Relaxed surfaces of CuNi2O4 (Fd-3m)

Miller indices refer to the conventional cell with roughly a = 8.3 Å. A slab's termination, or an adsorbate's site, needn't be the most stable one. Unless it was free, the lattice is the bulk crystal's, which may come from another functional.

A (100) slab with O added as an adsorbate (12 Cu, 24 Ni and 49 O atoms, net moment 5.8 μB), relaxed in RPBE with the first 42 atoms held:
85
Lattice="5.8617 5.8617 0 -5.8617 5.8617 0 0 0 25.6512" pbc="T T F"
O -5.6 5.862 5.893
O -3.192 5.862 5.893
O 0.261 5.862 5.893
O 2.67 5.862 5.893
Ni -4.396 4.412 6.045
Ni 1.465 4.412 6.045
Ni -4.396 7.311 6.045
Ni 1.465 7.311 6.045
O 0.234 2.931 6.135
O 2.697 2.931 6.135
O 0.234 8.793 6.135
O 2.697 8.793 6.135
Cu -1.465 5.862 6.666
Cu 4.396 5.862 6.666
Ni 0.003 2.931 8.029
Ni 2.928 2.931 8.029
Ni 0.003 8.793 8.029
Ni 2.928 8.793 8.029
O -1.465 1.631 8.099
O 1.465 1.665 8.071
O -1.465 4.231 8.099
O 1.465 4.196 8.071
O -1.465 7.493 8.099
O 1.465 7.527 8.071
O -1.465 10.093 8.099
O 1.465 10.058 8.071
Cu -4.396 5.862 9.096
Cu 1.465 5.862 9.096
O -2.771 2.931 9.965
O -0.16 2.931 9.965
O -2.771 8.793 9.965
O -0.16 8.793 9.965
Ni -1.465 1.465 10.078
Ni -1.465 4.396 10.078
Ni 4.396 4.396 10.078
Ni -1.465 7.327 10.078
O -2.771 5.862 10.19
O -0.16 5.862 10.19
O 3.09 5.862 10.19
O 5.702 5.862 10.19
Cu 1.465 2.931 11.114
Cu 1.465 8.793 11.114
O 4.401 4.569 12.042
O -1.458 7.164 12.038
O 4.383 7.178 12.029
O -1.472 4.566 12.053
Ni -0.003 5.868 12.141
Ni 2.93 5.868 12.121
O 1.469 7.134 12.148
O 1.45 4.564 12.24
Ni -5.857 5.856 12.158
Ni -2.928 5.859 12.186
O -4.369 4.528 12.322
O -4.397 7.142 12.27
Cu -1.52 2.926 13.212
Cu -1.423 8.789 13.195
O -5.714 5.859 14.115
O 0.171 5.897 14.093
O 2.773 5.88 14.06
Ni 1.438 1.493 14.239
O 2.731 2.937 14.216
Ni 1.459 4.396 14.169
O -3.11 5.889 14.188
Ni 1.485 7.332 14.215
O 0.154 2.945 14.268
O 0.225 8.746 14.344
Ni 1.481 10.241 14.281
O 2.764 8.739 14.441
Cu 4.344 5.593 15.18
Cu -1.481 5.953 15.454
O 1.532 4.29 16.115
O 1.402 1.763 16.244
O 1.396 10.161 16.249
Ni -2.88 8.771 16.276
Ni -0.013 3.128 16.356
O -1.455 4.32 16.433
Ni -0.018 8.785 16.407
O -1.465 9.943 16.402
O -1.467 7.553 16.512
Ni -2.905 3.109 16.551
Cu 1.564 6.037 16.689
Cu -5.259 5.913 16.867
O 1.508 7.807 17.012
O 4.62 6.574 17.117
O -1.347 2.121 17.204

A (100) slab with O added as an adsorbate (12 Cu, 24 Ni and 49 O atoms, net moment 6 μB), relaxed in RPBE with the first 42 atoms held:
85
Lattice="5.8617 5.8617 0 -5.8617 5.8617 0 0 0 25.6512" pbc="T T F"
O -5.6 5.862 5.893
O -3.192 5.862 5.893
O 0.261 5.862 5.893
O 2.67 5.862 5.893
Ni -4.396 4.412 6.045
Ni 1.465 4.412 6.045
Ni -4.396 7.311 6.045
Ni 1.465 7.311 6.045
O 0.234 2.931 6.135
O 2.697 2.931 6.135
O 0.234 8.793 6.135
O 2.697 8.793 6.135
Cu -1.465 5.862 6.666
Cu 4.396 5.862 6.666
Ni 0.003 2.931 8.029
Ni 2.928 2.931 8.029
Ni 0.003 8.793 8.029
Ni 2.928 8.793 8.029
O -1.465 1.631 8.099
O 1.465 1.665 8.071
O -1.465 4.231 8.099
O 1.465 4.196 8.071
O -1.465 7.493 8.099
O 1.465 7.527 8.071
O -1.465 10.093 8.099
O 1.465 10.058 8.071
Cu -4.396 5.862 9.096
Cu 1.465 5.862 9.096
O -2.771 2.931 9.965
O -0.16 2.931 9.965
O -2.771 8.793 9.965
O -0.16 8.793 9.965
Ni -1.465 1.465 10.078
Ni -1.465 4.396 10.078
Ni 4.396 4.396 10.078
Ni -1.465 7.327 10.078
O -2.771 5.862 10.19
O -0.16 5.862 10.19
O 3.09 5.862 10.19
O 5.702 5.862 10.19
Cu 1.465 2.931 11.114
Cu 1.465 8.793 11.114
O -1.472 4.573 12.043
O -1.453 7.179 12.03
O 4.389 7.16 12.037
O 4.401 4.562 12.053
Ni 0.004 5.869 12.123
Ni 2.936 5.863 12.145
O 1.471 7.131 12.144
O 1.482 4.565 12.243
Ni -2.94 5.862 12.161
Ni 5.855 5.856 12.185
O -4.422 4.534 12.313
O -4.399 7.148 12.269
Cu -1.507 2.926 13.188
Cu -1.377 8.787 13.217
O -3.103 5.883 14.136
O 0.159 5.88 14.066
O 2.76 5.885 14.096
Ni 1.468 1.514 14.217
O 0.197 2.97 14.204
Ni 1.473 4.417 14.186
O -5.697 5.898 14.183
Ni 1.478 7.311 14.217
O 2.781 2.984 14.295
Ni 1.46 10.214 14.274
O 0.212 8.686 14.4
O 2.745 8.723 14.367
Cu -1.472 5.53 15.097
Cu 4.55 5.928 15.598
O 1.394 4.315 16.14
O 1.457 1.815 16.213
Ni -2.807 8.828 16.228
Ni -0.038 3.016 16.293
O -1.346 10.034 16.302
O 1.541 10.072 16.274
O -1.391 1.744 16.539
Ni -2.84 2.955 16.452
O -1.444 4.202 16.453
Ni 0.078 8.863 16.591
Cu 1.458 6.031 16.73
Cu -4.36 5.952 16.761
O -1.231 7.578 17.032
O 1.565 7.782 17.105
O -2.196 8.17 17.85

A (100) slab with O added as an adsorbate (12 Cu, 24 Ni and 49 O atoms, net moment 10.6 μB), relaxed in RPBE with the first 42 atoms held:
85
Lattice="5.8617 5.8617 0 -5.8617 5.8617 0 0 0 25.6512" pbc="T T F"
Cu -4.396 5.862 6.383
Cu 1.465 5.862 6.383
O -1.465 1.702 6.706
O -1.465 4.159 6.706
O -1.465 7.564 6.706
O -1.465 10.021 6.706
O 1.465 1.73 6.849
Ni -2.869 2.931 6.848
Ni -0.062 2.931 6.848
O 1.465 4.132 6.849
O 1.465 7.591 6.849
Ni -2.869 8.793 6.848
Ni -0.062 8.793 6.848
O 1.465 9.994 6.849
Cu -1.465 5.862 7.645
Cu 4.396 5.862 7.645
Ni 1.465 1.477 8.92
O 0.188 2.931 8.882
O 2.743 2.931 8.882
Ni 1.465 4.384 8.92
Ni 1.465 7.339 8.92
O 0.188 8.793 8.882
O 2.743 8.793 8.882
Ni 1.465 10.246 8.92
O -5.695 5.862 9.007
O -3.097 5.862 9.007
O 0.166 5.862 9.007
O 2.765 5.862 9.007
Cu -1.465 2.931 9.965
Cu -1.465 8.793 9.965
O -4.396 4.556 10.888
O 1.465 4.556 10.888
O -4.396 7.168 10.888
O 1.465 7.168 10.888
Ni 0 0 11.001
Ni -2.931 5.862 11.001
Ni 0 5.862 11.001
Ni 2.931 5.862 11.001
O -1.465 4.556 11.114
O 4.396 4.556 11.114
O -1.465 7.168 11.114
O 4.396 7.168 11.114
Cu 1.481 2.931 12.012
Cu 1.438 8.792 12.024
Ni -1.471 4.402 13.049
O 5.688 5.848 12.965
O -2.76 5.861 12.958
O -0.173 5.877 12.965
O 3.102 5.863 12.958
Ni 4.39 7.321 13.049
O -2.777 2.93 13.135
O -0.193 2.93 13.123
Ni 4.395 4.397 13.088
Ni -1.466 7.326 13.088
O -2.741 8.792 13.168
O -0.168 8.792 13.214
Cu -4.393 5.788 14.093
Cu 1.469 5.94 14.092
O -1.454 1.615 14.976
O 1.461 1.659 15.045
O -1.454 4.248 14.974
O 1.462 4.206 15.044
O -1.497 7.49 15.049
O -1.496 10.095 15.047
Ni -2.872 2.932 15.112
Ni 0.006 2.932 15.054
Ni 2.909 2.932 15.113
Ni -0.02 8.794 15.176
O 1.5 7.549 15.251
O 1.5 10.04 15.25
Cu -1.668 5.762 16.497
Cu 4.194 5.973 16.501
O 0.181 2.934 16.945
O -2.45 2.935 16.971
O 2.634 2.934 17.01
Ni 1.364 1.476 17.094
Ni 1.364 4.392 17.092
O -0.008 8.795 17.065
O 0.079 0.093 17.227
O 0.079 5.775 17.225
Ni 1.198 7.264 17.25
Ni 1.198 10.328 17.248
O -3.365 5.863 17.345
O 2.496 5.867 17.347
O 2.284 8.796 17.739

A (100) slab (12 Cu, 24 Ni and 48 O atoms, net moment 12.4 μB), relaxed in RPBE with the first 42 atoms held:
84
Lattice="5.8617 5.8617 0 -5.8617 5.8617 0 0 0 25.6512" pbc="T T F"
Cu -4.396 5.862 6.383
Cu 1.465 5.862 6.383
O -1.465 1.702 6.706
O -1.465 4.159 6.706
O -1.465 7.564 6.706
O -1.465 10.021 6.706
O 1.465 1.73 6.849
Ni -2.869 2.931 6.848
Ni -0.062 2.931 6.848
O 1.465 4.132 6.849
O 1.465 7.591 6.849
Ni -2.869 8.793 6.848
Ni -0.062 8.793 6.848
O 1.465 9.994 6.849
Cu -1.465 5.862 7.645
Cu 4.396 5.862 7.645
Ni 1.465 1.477 8.92
O 0.188 2.931 8.882
O 2.743 2.931 8.882
Ni 1.465 4.384 8.92
Ni 1.465 7.339 8.92
O 0.188 8.793 8.882
O 2.743 8.793 8.882
Ni 1.465 10.246 8.92
O -5.695 5.862 9.007
O -3.097 5.862 9.007
O 0.166 5.862 9.007
O 2.765 5.862 9.007
Cu -1.465 2.931 9.965
Cu -1.465 8.793 9.965
O -4.396 4.556 10.888
O 1.465 4.556 10.888
O -4.396 7.168 10.888
O 1.465 7.168 10.888
Ni 0 0 11.001
Ni -2.931 5.862 11.001
Ni 0 5.862 11.001
Ni 2.931 5.862 11.001
O -1.465 4.556 11.114
O 4.396 4.556 11.114
O -1.465 7.168 11.114
O 4.396 7.168 11.114
Cu 1.461 2.931 12.027
Cu 1.457 8.793 12.026
O -2.747 5.861 12.964
O -0.19 5.861 12.965
O 3.114 5.863 12.963
O 5.672 5.863 12.965
Ni -1.47 4.399 13.083
Ni 4.392 4.4 13.085
Ni -1.47 7.324 13.085
Ni 4.392 7.325 13.083
O -2.75 2.931 13.173
O -0.195 2.931 13.172
O -2.749 8.793 13.175
O -0.194 8.793 13.175
Cu -4.399 5.861 14.038
Cu 1.462 5.862 14.038
O -1.474 1.63 15.054
O 1.457 1.667 15.062
Ni -0.007 2.931 15.115
Ni 2.92 2.931 15.117
O -1.474 4.232 15.054
O 1.457 4.195 15.062
O -1.473 7.491 15.06
O 1.459 7.529 15.063
Ni -0.005 8.793 15.118
Ni 2.922 8.793 15.116
O -1.473 10.094 15.06
O 1.459 10.056 15.063
Cu 4.387 5.85 16.484
Cu -1.475 5.874 16.484
O 0.224 2.931 17.004
O 2.683 2.931 17.007
O 0.227 8.793 17.007
O 2.688 8.793 17.008
Ni -4.405 4.413 17.097
Ni 1.453 4.412 17.095
Ni -4.408 7.312 17.095
Ni 1.457 7.311 17.097
O -5.609 5.861 17.251
O -3.203 5.864 17.25
O 0.252 5.862 17.251
O 2.658 5.86 17.25

A (311) slab (10 Cu, 20 Ni and 40 O atoms, net moment 10 μB), relaxed in r2SCAN with the first 23 atoms held:
70
Lattice="5.7364 0 0 -2.8682 9.5127 0 0 0 25.8497" pbc="T T F"
Cu 4.302 0.432 11.045
O -1.434 8.13 11.198
O 0.143 3.416 11.442
O 2.726 3.416 11.442
O 1.434 8.043 11.381
Ni 1.434 4.756 11.962
O 1.434 1.469 12.543
O 0.143 6.097 12.482
O 2.726 6.097 12.482
O 4.302 1.383 12.726
Cu -1.434 9.08 12.879
Ni 0 2.594 13.185
Ni 2.868 2.594 13.185
Ni 1.434 7.351 13.185
Cu -1.434 5.621 13.491
O 1.434 3.806 13.644
O 4.302 3.72 13.827
O 0.143 8.605 13.888
O 2.726 8.605 13.888
Ni 4.302 0.432 14.408
O -0.143 1.773 14.928
O 3.011 1.773 14.928
O 1.434 6.658 14.989
Ni 4.302 4.116 7.356
O 4.302 0.673 7.61
O -0.157 5.41 7.579
O 3.025 5.41 7.579
O 1.434 0.518 7.898
Ni -0.002 1.676 8.271
Ni 2.87 1.676 8.271
Ni -1.434 6.544 8.292
Cu 1.434 8.465 8.306
Cu 1.434 4.943 8.466
O 4.302 2.852 8.681
O 1.434 2.859 8.759
O -0.171 7.778 8.981
O 3.039 7.778 8.981
Ni -1.434 9.112 9.54
O 0.166 0.905 10.101
O 2.702 0.905 10.101
O 1.434 5.721 10.244
O -1.434 5.79 10.153
Cu 4.302 3.889 10.461
Ni 1.434 2.19 10.709
Ni -0.002 6.916 10.736
Ni 2.87 6.916 10.736
O -1.434 6.549 15.192
Cu 1.434 4.775 15.273
Ni 4.302 3.02 15.608
Ni -0.003 7.777 15.633
Ni 2.871 7.777 15.633
Cu 1.434 1.303 16.044
O 1.434 8.996 16.097
O -0.18 4.307 16.207
O 3.048 4.307 16.207
O -1.434 8.9 16.18
Ni -1.434 5.596 16.837
O 4.302 2.345 17.401
O -0.18 6.932 17.416
O 3.049 6.932 17.416
O 1.434 2.353 17.592
Cu 4.302 0.137 17.951
Ni 0.021 3.464 18.002
Ni 2.847 3.464 18.002
Cu 1.434 6.228 18.057
Ni -1.434 8.254 18.057
O 4.302 4.609 18.427
O 1.434 4.477 18.676
O -2.71 9.347 18.654
O -0.158 9.347 18.654

A (110) slab (8 Cu, 16 Ni and 32 O atoms, net moment 8 μB), relaxed in r2SCAN:
56
Lattice="5.7364 0 0 0 8.1124 0 0 0 25.898" pbc="T T F"
O 4.302 0.297 7.207
Ni 4.302 2.029 7.377
O 4.302 3.951 7.455
Cu 4.302 7.077 8.431
O 2.936 2.226 8.647
O 5.668 2.226 8.647
Ni 2.923 4.12 8.695
Ni 5.681 4.12 8.695
O 0.077 5.937 8.683
O 2.792 5.937 8.683
Cu 1.434 1.171 8.951
O 1.434 4.185 9.847
Ni 1.434 6.068 9.994
Ni 4.302 2.021 10.129
O 4.302 3.87 10.108
O 4.302 0.107 10.242
O 1.434 7.921 10.152
Cu 1.434 3.009 11.505
O 0.154 6.147 11.458
O 2.714 6.147 11.458
Ni 2.878 8.07 11.506
Ni 5.726 8.07 11.506
O 2.991 1.879 11.583
O 5.614 1.879 11.583
Cu 4.302 5.068 11.594
O 1.434 7.952 12.75
O 4.302 0.101 12.873
Ni 1.434 6.038 12.902
Ni 4.302 1.982 12.996
O 1.434 4.158 13.025
O 4.302 3.896 13.148
Cu 1.434 1.012 14.304
O 0.123 5.935 14.315
O 2.746 5.935 14.315
O 3.022 2.091 14.44
O 5.582 2.091 14.44
Ni 0.01 4.014 14.392
Ni 2.858 4.014 14.392
Cu 4.302 7.065 14.393
O 4.302 3.865 15.746
O 1.434 4.163 15.656
Ni 1.434 6.077 15.769
O 1.434 7.926 15.79
Ni 4.302 2.011 15.904
O 4.302 0.129 16.051
Cu 4.302 5.227 16.947
Ni 0.055 0.064 17.203
Ni 2.813 0.064 17.203
O 2.945 1.881 17.215
O 5.66 1.881 17.215
O 0.068 6.282 17.251
O 2.8 6.282 17.251
Cu 1.434 3.021 17.467
O 1.434 8.007 18.443
Ni 1.434 6.085 18.521
O 1.434 4.353 18.691

A (111) slab (6 Cu, 12 Ni and 24 O atoms, net moment 6 μB), relaxed in r2SCAN with the first 14 atoms held:
42
Lattice="5.7364 0 0 -2.8682 4.9678 0 0 0 27.6057" pbc="T T F"
Ni 4.302 0.828 11.754
Cu 1.434 2.484 12.339
O -0.143 1.574 12.983
O 3.011 1.574 12.983
O 1.434 4.305 12.983
O -1.434 4.14 13.099
Ni 0 0 14.096
Ni 2.868 0 14.096
Ni -1.434 2.484 14.096
O 4.302 0.828 15.092
O 1.434 0.663 15.208
O -0.143 3.394 15.208
O 3.011 3.394 15.208
Cu 1.434 2.484 15.852
Ni 1.434 2.484 7.152
Cu -1.434 4.14 7.916
O 1.434 0.964 8.206
O 0.117 3.244 8.206
O 2.751 3.244 8.206
O 4.302 0.828 8.489
Ni -0.015 1.647 9.398
Ni 2.883 1.647 9.398
Ni 1.434 4.158 9.398
O 1.434 2.484 10.333
O 3.005 0.079 10.583
O 5.599 0.079 10.583
O 4.302 2.325 10.583
Cu -1.434 4.14 11.201
Ni -1.434 4.14 16.436
Cu 4.302 0.828 17.014
O -1.434 2.663 17.669
O -2.713 4.878 17.669
O -0.155 4.878 17.669
O 1.434 2.484 17.8
Ni 1.434 0.844 18.784
Ni 0.014 3.304 18.784
Ni 2.855 3.304 18.784
O -1.434 4.14 19.685
O 0.133 1.733 19.778
O 2.735 1.733 19.778
O 1.434 3.987 19.778
Cu 4.302 0.828 19.917
